Relaxed structures: MgAgInTe3

In MgAgInTe3, a fraction x of the Ag atoms was replaced by Au. Every composition used one cell of 12 atoms with 2 of these sites, and the atoms and the lattice relaxed.

MgAgInTe3 (P1), relaxed in HSE06 (VASP):
12
Lattice="-4.8019 2.2898 -5.876 -7.5979 -2.2889 0.0019 -2.7965 4.5786 5.8776" pbc="T T T"
Ag -12.36 0.003 -5.857
In -8.256 -0.001 -3.769
Te -11.022 0 -3.361
Mg -4.134 -0.001 -1.926
Mg -11.732 2.289 -1.924
Te -6.849 0.002 -1.399
Te -6.85 4.581 -1.399
Ag -7.558 2.292 0.019
Te -2.752 -0.001 0.548
Te -10.351 2.289 0.549
In -3.454 2.288 2.107
Te -6.221 2.289 2.515

MgAgInTe3 (P1), relaxed in PBEsol (VASP):
12
Lattice="-4.7659 2.2777 -5.8102 -7.5281 -2.2776 -0.0089 -2.7628 4.5572 5.8025" pbc="T T T"
In -8.181 0 -3.734
Te -10.952 0 -3.368
Mg -4.104 -0.001 -1.907
Mg -11.632 2.278 -1.915
Te -6.811 0.001 -1.341
Te -6.811 4.557 -1.34
Ag -7.486 2.279 0
Ag -15.014 4.558 -0.009
Te -2.679 0 0.529
Te -10.208 2.279 0.521
In -3.416 2.278 2.077
Te -6.187 2.278 2.442

MgAgInTe3 (P1), relaxed in r2SCAN (VASP):
12
Lattice="-4.799 2.2908 -5.8627 -7.5906 -2.2913 -0.0009 -2.7917 4.5837 5.863" pbc="T T T"
In -8.248 -0.001 -3.763
Te -11.024 0 -3.36
Mg -4.133 -0.001 -1.924
Mg -11.723 2.291 -1.924
Te -6.847 0.001 -1.381
Te -6.847 4.584 -1.381
Ag -7.549 2.292 0.015
Ag -15.139 4.584 0.015
Te -2.735 0 0.538
Te -10.326 2.292 0.537
In -3.449 2.291 2.1
Te -6.225 2.292 2.503

Mg2AgAuIn2Te6 (P1), relaxed in PBEsol (VASP):
12
Lattice="-4.7614 2.2811 -5.7904 -7.5129 -2.2799 -0.015 -2.7532 4.564 5.7769" pbc="T T T"
In -8.18 0.018 -3.733
Te -10.96 0.003 -3.393
Mg -4.082 0.003 -1.893
Mg -11.624 2.274 -1.913
Te -6.802 0.02 -1.33
Te -6.818 4.551 -1.317
Ag -7.499 2.279 0.026
Te -2.609 0.004 0.516
Te -10.212 2.28 0.525
In -3.412 2.263 2.063
Te -6.181 2.276 2.448
Au -10.163 2.294 5.7

Mg2AgAuIn2Te6 (P1), relaxed in r2SCAN (VASP):
12
Lattice="-4.7917 2.297 -5.8316 -7.5655 -2.2956 -0.0112 -2.775 4.5938 5.8208" pbc="T T T"
In -8.246 0.029 -3.762
Te -11.031 0.006 -3.396
Mg -4.103 0.01 -1.899
Mg -11.711 2.283 -1.922
Te -6.835 0.036 -1.367
Te -6.859 4.565 -1.346
Ag -7.572 2.29 0.063
Te -2.636 0.007 0.521
Te -10.331 2.291 0.542
In -3.447 2.268 2.08
Te -6.219 2.289 2.513
Au -10.169 2.311 5.697

MgAuInTe3 (P1), relaxed in HSE06 (VASP):
12
Lattice="-4.7788 2.2942 -5.8175 -7.5381 -2.2909 -0.016 -2.7611 4.5842 5.7999" pbc="T T T"
In -8.208 0.002 -3.742
Te -10.984 0 -3.374
Mg -4.105 -0.001 -1.905
Mg -11.644 2.293 -1.922
Te -6.827 0.004 -1.34
Te -6.827 4.588 -1.341
Au -7.476 2.297 -0.046
Te -2.68 0 0.54
Te -10.219 2.294 0.523
In -3.43 2.292 2.075
Te -6.206 2.291 2.443
Au -10.236 2.297 5.754

MgAuInTe3 (P1), relaxed in PBEsol (VASP):
12
Lattice="-4.7565 2.281 -5.7801 -7.5015 -2.2811 -0.0185 -2.7462 4.566 5.7642" pbc="T T T"
In -8.171 0 -3.726
Te -10.952 -0.001 -3.374
Mg -4.084 -0.002 -1.887
Mg -11.586 2.281 -1.904
Te -6.806 0.002 -1.307
Te -6.806 4.567 -1.306
Au -7.439 2.284 -0.047
Te -2.631 0.001 0.53
Te -10.133 2.284 0.513
In -3.415 2.283 2.055
Te -6.197 2.282 2.407
Au -10.185 2.286 5.716

MgAuInTe3 (P1), relaxed in r2SCAN (VASP):
12
Lattice="-4.7784 2.3009 -5.8029 -7.5385 -2.2998 -0.0161 -2.7615 4.603 5.788" pbc="T T T"
In -8.222 0.001 -3.739
Te -11.005 -0.001 -3.355
Mg -4.104 -0.003 -1.891
Mg -11.643 2.299 -1.907
Te -6.83 0.003 -1.328
Te -6.831 4.605 -1.327
Au -7.452 2.305 -0.068
Te -2.666 0.001 0.541
Te -10.206 2.303 0.525
In -3.444 2.302 2.064
Te -6.227 2.3 2.448
Au -10.213 2.306 5.719
